Relaxed surfaces of Ir2ZrPd2 (Cmmm)

Miller indices refer to the conventional cell with roughly a = 3.9 Å, b = 19.7 Å, c = 3.9 Å. A slab's termination, or an adsorbate's site, needn't be the most stable one. Unless it was free, the lattice is the bulk crystal's, which may come from another functional.

A (010) slab (4 Ir, 4 Pd and 2 Zr atoms), relaxed in RPBE:
10
Lattice="4.0117 0 0 0 4.0069 0 0 0 23.0008" pbc="T T F"
Pd 2.006 0 7.571
Pd 0 2.003 7.573
Zr 0 0 9.534
Ir 2.006 2.003 9.513
Ir 2.006 0 11.5
Ir 0 2.003 11.5
Zr 0 0 13.467
Ir 2.006 2.003 13.488
Pd 2.006 0 15.429
Pd 0 2.003 15.428

A (010) slab with H added as an adsorbate (1 H, 8 Ir, 8 Pd and 4 Zr atoms), relaxed in RPBE with the first 12 atoms held:
21
Lattice="4.0117 4.0069 0 -4.0117 4.0069 0 0 0 23.0008" pbc="T T F"
Pd 0 2.003 6.323
Pd -2.006 4.007 6.321
Pd 2.006 4.007 6.321
Pd 0 6.01 6.323
Zr 0 0 8.284
Ir -2.006 2.003 8.263
Ir 2.006 2.003 8.263
Zr 0 4.007 8.284
Ir 0 2.003 10.25
Ir -2.006 4.007 10.25
Ir 2.006 4.007 10.25
Ir 0 6.01 10.25
Zr 0 0 12.218
Ir -2.006 2.004 12.211
Zr 0 4.007 12.218
Ir 2.006 2.004 12.251
Pd -0.018 2.004 14.197
Pd -2.006 3.989 14.198
Pd 2.006 4.026 14.198
Pd 0.018 6.011 14.197
H -2.006 2.004 14.642

A (010) slab with H added as an adsorbate (1 H, 8 Ir, 8 Pd and 4 Zr atoms), relaxed in RPBE with the first 12 atoms held:
21
Lattice="4.0117 4.0069 0 -4.0117 4.0069 0 0 0 23.0008" pbc="T T F"
Pd 0 2.003 6.323
Pd -2.006 4.007 6.321
Pd 2.006 4.007 6.321
Pd 0 6.01 6.323
Zr 0 0 8.284
Ir -2.006 2.003 8.263
Ir 2.006 2.003 8.263
Zr 0 4.007 8.284
Ir 0 2.003 10.25
Ir -2.006 4.007 10.25
Ir 2.006 4.007 10.25
Ir 0 6.01 10.25
Ir -1.957 2.003 12.224
Ir 1.957 2.003 12.224
Zr 0 4.043 12.234
Zr 0 7.977 12.234
Pd 0 2.003 14.219
Pd -2.006 4.007 14.203
Pd 2.006 4.007 14.203
Pd 0 6.01 14.195
H 0 2.003 15.834

A (010) slab with OH added as an adsorbate (1 H, 8 Ir, 1 O, 8 Pd and 4 Zr atoms), relaxed in RPBE with the first 12 atoms held:
22
Lattice="4.0117 4.0069 0 -4.0117 4.0069 0 0 0 23.0008" pbc="T T F"
Pd 0 2.003 6.323
Pd -2.006 4.007 6.321
Pd 2.006 4.007 6.321
Pd 0 6.01 6.323
Zr 0 0 8.284
Ir -2.006 2.003 8.263
Ir 2.006 2.003 8.263
Zr 0 4.007 8.284
Ir 0 2.003 10.25
Ir -2.006 4.007 10.25
Ir 2.006 4.007 10.25
Ir 0 6.01 10.25
Zr 0 0 12.227
Ir 2.006 2.004 12.184
Zr 0 4.007 12.227
Ir -2.005 2.004 12.288
Pd 0.003 2.004 14.188
Pd -2.006 4.011 14.188
Pd 2.006 4.005 14.186
Pd -0.002 6.011 14.186
O 2.005 2.002 15.525
H -2.009 6.005 16.498

A (010) slab with OH added as an adsorbate (1 H, 8 Ir, 1 O, 8 Pd and 4 Zr atoms), relaxed in RPBE with the first 12 atoms held:
22
Lattice="4.0117 4.0069 0 -4.0117 4.0069 0 0 0 23.0008" pbc="T T F"
Pd 0 2.003 6.323
Pd -2.006 4.007 6.321
Pd 2.006 4.007 6.321
Pd 0 6.01 6.323
Zr 0 0 8.284
Ir -2.006 2.003 8.263
Ir 2.006 2.003 8.263
Zr 0 4.007 8.284
Ir 0 2.003 10.25
Ir -2.006 4.007 10.25
Ir 2.006 4.007 10.25
Ir 0 6.01 10.25
Ir 1.998 1.996 12.212
Zr 0.009 4.016 12.236
Zr 4.003 3.999 12.22
Ir 1.97 5.974 12.248
Pd 0.011 2.027 14.157
Pd -1.982 4.018 14.157
Pd 2.042 4.04 14.231
Pd 0.034 6.047 14.23
O -1.201 6.813 15.868
H -1.85 6.163 16.191

A (010) slab with OH added as an adsorbate (1 H, 8 Ir, 1 O, 8 Pd and 4 Zr atoms), relaxed in RPBE with the first 12 atoms held:
22
Lattice="4.0117 4.0069 0 -4.0117 4.0069 0 0 0 23.0008" pbc="T T F"
Pd 0 2.003 6.323
Pd -2.006 4.007 6.321
Pd 2.006 4.007 6.321
Pd 0 6.01 6.323
Zr 0 0 8.284
Ir -2.006 2.003 8.263
Ir 2.006 2.003 8.263
Zr 0 4.007 8.284
Ir 0 2.003 10.25
Ir -2.006 4.007 10.25
Ir 2.006 4.007 10.25
Ir 0 6.01 10.25
Ir -2.006 2.014 12.207
Zr 0.011 4.008 12.23
Zr 4.001 4.008 12.23
Ir 2.006 2.043 12.25
Pd -2.006 4.012 14.147
Pd -0.011 1.969 14.193
Pd 2.006 3.995 14.205
Pd 0.011 5.976 14.193
O 2.006 5.227 15.914
H -2.006 2.196 15.971
